Relaxed point defects in CdLiTeCl (I212121)

Each is one defect in a periodic cell, named by the atoms that it adds and removes. Nearby atoms may have rearranged, and its site needn't be the most stable one. Unless it was free, the lattice is the bulk crystal's, which may come from another functional.

S in place of one Cl atom (Cd12Cl11Li12STe12, charge -1), loosely relaxed in r2SCAN+rVV10:
48
Lattice="-3.2281 -9.8324 -5.1442 3.2281 -9.8324 5.1442 -6.4563 0 10.2884" pbc="T T T"
Cd -3.295 -8.225 -1.567
Cl -1.577 -6.511 -0.087
Cl -1.629 -13.172 0.028
Cl -4.839 -9.936 -0.014
Li -3.215 -4.87 0.575
Li -3.199 -11.527 0.747
Cd 0.31 -15.052 1.44
Cd -0.024 -8.141 1.459
Cd -0.028 -1.607 1.537
Te -4.571 -6.432 2.427
Te -1.909 -9.788 2.494
Te -1.902 -3.315 2.512
Te -4.548 -13.145 2.596
Te -1.851 -16.275 2.672
Cd -0.023 -11.417 3.534
Cd -6.431 -11.447 3.576
Cd 0.032 -4.886 3.605
Li -3.274 -8.102 4.23
Li -3.251 -1.702 4.362
Li -3.216 -14.707 4.51
Cl -1.61 -12.996 5.128
Cl -4.833 -9.77 5.11
Cl 1.615 -9.773 5.136
Cl -1.608 -6.568 5.126
Cl -4.82 -3.357 5.091
Cl -4.865 -16.336 5.183
Li -6.453 -14.684 5.944
Li -6.478 -8.236 6.036
Li 0.057 -8.107 6.022
Cd -3.18 -18.04 6.698
Cd -3.202 -11.402 6.709
Cd -3.23 -4.906 6.67
Te -5.061 -13.063 7.706
Te -5.064 -6.562 7.743
Te -7.819 -9.898 7.818
Te -1.324 -9.782 7.772
Cd -3.466 -15.022 8.822
Cd -3.2 -8.156 8.809
Li -6.409 -18.069 9.377
Li -6.414 -4.865 9.487
Li -6.461 -11.567 9.582
S -4.814 -16.559 10.255
Cl -4.84 -9.865 10.276
Cl -4.826 -3.238 10.282
Li -3.234 -11.581 10.955
Te -1.889 -9.908 12.719
Te -4.581 -6.547 12.817
Te -4.58 -13.077 12.872

S in place of one Cl atom (Cd12Cl11Li12STe12, charge +1), loosely relaxed in r2SCAN+rVV10:
48
Lattice="-3.2281 -9.8324 -5.1442 3.2281 -9.8324 5.1442 -6.4563 0 10.2884" pbc="T T T"
Cd -3.124 -11.462 -3.545
Cd -3.062 -8.077 -1.605
Li -0.585 -17.559 -0.15
Cl -4.801 -9.805 -0.112
Cl -1.733 -13.069 -0.015
Cl -1.604 -6.46 -0.027
Li -3.229 -4.831 0.703
Li -3.237 -11.395 0.773
Cd 0.05 -8.126 1.501
Cd -0.287 -14.456 1.724
Te -1.865 -16.529 2.344
Te -4.628 -13.042 2.514
Te -1.814 -9.794 2.539
Te -4.475 -6.442 2.53
Te -1.905 -3.211 2.453
Cd 0.137 -11.393 3.527
Cd -0.136 -4.947 3.537
Cd -6.358 -11.32 3.691
Li -3.249 -14.779 4.159
Li -3.257 -8.17 4.31
Li -3.144 -1.655 4.336
S -7.894 -7.613 4.652
Cl -1.628 -13.15 4.964
Cl -4.791 -16.335 5.125
Cl 1.636 -9.868 5.138
Cl -4.636 -9.951 5.245
Cl -1.658 -6.552 5.152
Cl -4.733 -3.124 5.18
Li -0.231 -8.389 5.732
Li -6.4 -14.641 5.983
Li -6.222 -8.486 6.133
Cd -2.975 -17.961 6.45
Cd -3.32 -4.842 6.644
Cd -3.05 -11.708 6.778
Te -5.158 -6.529 7.711
Te -1.323 -9.846 7.758
Te -7.691 -9.909 7.913
Te -5.053 -13.129 7.993
Te -4.946 -19.164 8.065
Cd -3.594 -15.336 8.667
Cd -3.238 -8.174 8.691
Li -6.424 -4.835 9.507
Li -6.494 -11.407 9.832
Cl -4.777 -3.19 10.245
Li -3.581 -11.949 10.31
Cl -4.687 -9.814 10.399
Te -4.523 -13.125 12.712
Te -4.561 -6.476 12.894

S in place of one Cl atom (Cd12Cl11Li12STe12, atomic moments summing to 0.6 μB), relaxed in r2SCAN+rVV10:
48
Lattice="-3.2281 -9.8324 -5.1442 3.2281 -9.8324 5.1442 -6.4563 0 10.2884" pbc="T T T"
Cd -3.253 -8.177 -1.507
Cl -1.577 -13.159 0.023
Cl -4.856 -9.889 0.003
Cl -1.585 -6.513 -0.042
Li -3.201 -4.881 0.648
Li -3.191 -11.516 0.727
Cd 0.2 -15.001 1.353
Cd -0.005 -8.167 1.507
Cd -0.047 -1.607 1.53
Te -1.925 -9.793 2.503
Te -4.586 -6.473 2.458
Te -1.902 -3.302 2.548
Te -1.866 -16.273 2.648
Te -4.556 -13.134 2.572
Cd -0.067 -11.466 3.546
Cd 0.024 -4.892 3.61
Cd -6.374 -11.447 3.681
Li -3.248 -8.114 4.275
Li -3.23 -1.692 4.367
Li -3.261 -14.707 4.524
Cl -1.602 -13.052 5.136
Cl -4.807 -9.766 5.149
Cl 1.56 -9.804 5.146
Cl -1.625 -6.551 5.137
Cl -4.85 -3.285 5.114
Cl -4.867 -16.377 5.184
Li -6.476 -14.714 5.926
Li -6.461 -8.232 6.006
Li -0.007 -8.123 5.987
Cd -3.198 -18.043 6.636
Cd -3.155 -11.429 6.725
Cd -3.266 -4.887 6.652
Te -5.08 -13.066 7.657
Te -5.129 -6.532 7.747
Te -7.829 -9.864 7.791
Te -1.297 -9.785 7.785
Cd -3.435 -14.954 8.8
Cd -3.233 -8.17 8.772
Li -6.434 -11.534 9.537
Li -6.438 -4.865 9.522
Li -6.532 -17.999 9.551
S -4.786 -16.496 10.271
Cl -4.83 -9.86 10.294
Cl -4.843 -3.247 10.289
Li -3.229 -11.51 10.995
Te -4.593 -13.104 12.847
Te -4.56 -6.55 12.847
Te -1.86 -9.83 12.929
